Relaxed point defects in Ag2InAlSe4 (I-4)

Each is one defect in a periodic cell, named by the atoms that it adds and removes. Nearby atoms may have rearranged, and its site needn't be the most stable one. Unless it was free, the lattice is the bulk crystal's, which may come from another functional.

Se in place of one Ag atom (Ag11Al6In6Se25, charge +3), loosely relaxed in r2SCAN+rVV10:
48
Lattice="-9.0758 3.0253 -5.6588 -3.0253 9.0758 5.6588 3.0253 9.0758 -5.6588" pbc="T T T"
Ag -6.075 8.994 -8.482
Se -7.599 10.688 -7.175
Se -1.666 10.692 -7.204
Se -4.457 7.434 -7.15
Se -4.51 13.523 -7.125
Se -7.689 16.741 -7.144
Ag -9.052 9.107 -5.686
Ag -3.036 9.072 -5.657
Se -9.035 3.119 -5.585
In -6.068 12.085 -5.604
In -5.983 6.121 -5.532
Se -4.65 4.395 -4.176
Se -1.389 7.655 -4.188
Se -4.66 10.471 -4.168
Se 1.36 10.554 -4.178
Se -4.678 16.555 -4.165
Se -7.493 19.72 -4.158
Se -7.471 7.683 -4.144
Se -7.46 13.71 -4.141
Se -1.398 13.715 -4.13
Ag -3.041 6.059 -2.859
Ag -3.056 12.069 -2.872
Ag -3.081 18.129 -2.857
Al -6.083 3.119 -2.781
Ag -9.094 6.081 -2.84
Al -0.013 8.982 -2.784
Al -6.035 9.074 -2.812
Ag -9.045 12.09 -2.839
Al -6.056 15.118 -2.816
Se -1.394 10.473 -1.561
Se -1.412 4.445 -1.499
Se -4.621 7.671 -1.496
Se -7.433 10.506 -1.486
Se -10.66 13.721 -1.484
Se -4.578 13.747 -1.527
Se -1.428 16.533 -1.51
In -3.139 3.125 -0.133
In -9.009 9.024 -0.11
In -2.995 9.078 -0.052
Ag -6.04 6.048 -0.023
Ag -0.003 12.036 -0.023
Ag -5.961 12.118 -0.016
In -3.039 15.055 0.084
Se -1.593 7.504 1.474
Se -4.435 10.608 1.492
Se -1.62 13.424 1.522
Al -2.939 6.053 2.768
Al -3.134 12.087 2.793
